Relaxed crystal structures

KBa4Bi3O (I4/mcm), relaxed in r2SCAN:
{"group": "I4/mcm", "cell": {"a": 9.058, "c": 16.851}, "sites": [["K", "4c", 0, 0, 0], ["Ba", "16l", 0.155, 0.655, 0.1555], ["Bi", "4a", 0, 0, 0.25], ["Bi", "8h", 0.38, 0.88, 0], ["O", "4b", 0, 0.5, 0.25]]}

K3BiTe3 (P213), relaxed in r2SCAN:
{"group": "P2_13", "cell": {"a": 10.435}, "sites": [["Bi", "4a", 0.2848, 0.2848, 0.2848], ["K", "4a", 0.5762, 0.5762, 0.5762], ["K", "4a", 0.8256, 0.8256, 0.8256], ["K", "4a", 0.0677, 0.0677, 0.0677], ["Te", "12b", 0.0216, 0.2496, 0.3657]]}

K4CdBi2 (R-3m), relaxed in r2SCAN:
{"group": "R-3m", "cell": {"a": 6.146, "c": 30.237}, "sites": [["Cd", "3a", 0, 0, 0], ["Bi", "6c", 0, 0, 0.0904], ["K", "6c", 0, 0, 0.2087], ["K", "6c", 0, 0, 0.3873]]}

Cs4CdBi2 (R-3m), relaxed in r2SCAN:
{"group": "R-3m", "cell": {"a": 6.688, "c": 31.806}, "sites": [["Cd", "3a", 0, 0, 0], ["Bi", "6c", 0, 0, 0.0861], ["Cs", "6c", 0, 0, 0.208], ["Cs", "6c", 0, 0, 0.3782]]}

Cs2BiSb (P212121), relaxed in r2SCAN:
{"group": "P2_12_12_1", "cell": {"a": 7.788, "b": 7.614, "c": 13.513}, "sites": [["Cs", "4a", 0.4102, 0.9253, 0.0358], ["Cs", "4a", 0.1448, 0.6608, 0.3301], ["Sb", "4a", 0.3129, 0.1624, 0.2823], ["Bi", "4a", 0.4244, 0.4251, 0.133]]}

CsRbBi2 (P212121), relaxed in r2SCAN:
{"group": "P2_12_12_1", "cell": {"a": 7.532, "b": 7.639, "c": 13.659}, "sites": [["Cs", "4a", 0.4053, 0.932, 0.0351], ["Rb", "4a", 0.1609, 0.6634, 0.3252], ["Bi", "4a", 0.2964, 0.1719, 0.282], ["Bi", "4a", 0.4223, 0.4331, 0.1288]]}

CsRbBi2 (P21/c), relaxed in r2SCAN:
{"group": "P2_1/c", "cell": {"a": 7.583, "b": 7.642, "c": 14.446, "beta": 111.97}, "sites": [["Rb", "4e", 0.2214, 0.4124, 0.3272], ["Cs", "4e", 0.2443, 0.6827, 0.0304], ["Bi", "4e", 0.3166, 0.927, 0.2815], ["Bi", "4e", 0.3415, 0.1875, 0.1267]]}

CsRbBi2 (P212121), relaxed in r2SCAN:
{"group": "P2_12_12_1", "cell": {"a": 7.77, "b": 7.64, "c": 13.388}, "sites": [["Rb", "4a", 0.3911, 0.9188, 0.049], ["Cs", "4a", 0.1478, 0.6625, 0.3348], ["Bi", "4a", 0.307, 0.1584, 0.2911], ["Bi", "4a", 0.4126, 0.4194, 0.1297]]}

CsRbBi2 (P21), relaxed in r2SCAN:
{"group": "P2_1", "cell": {"a": 7.636, "b": 13.386, "c": 7.776, "beta": 92.77}, "sites": [["Cs", "2a", 0.1504, 0, 0.4258], ["Cs", "2a", 0.3238, 0.3284, 0.8674], ["Rb", "2a", 0.077, 0.6097, 0.1154], ["Rb", "2a", 0.4162, 0.7094, 0.6632], ["Bi", "2a", 0.0844, 0.2944, 0.3115], ["Bi", "2a", 0.1712, 0.8714, 0.9693], ["Bi", "2a", 0.353, 0.455, 0.4183], ["Bi", "2a", 0.424, 0.034, 0.8646]]}

Cs2BiSb (P21/c), relaxed in r2SCAN:
{"group": "P2_1/c", "cell": {"a": 7.819, "b": 7.582, "c": 14.578, "beta": 112.86}, "sites": [["Cs", "4e", 0.2048, 0.4102, 0.3293], ["Cs", "4e", 0.2575, 0.674, 0.0317], ["Sb", "4e", 0.3339, 0.9117, 0.2812], ["Bi", "4e", 0.3417, 0.1756, 0.132]]}
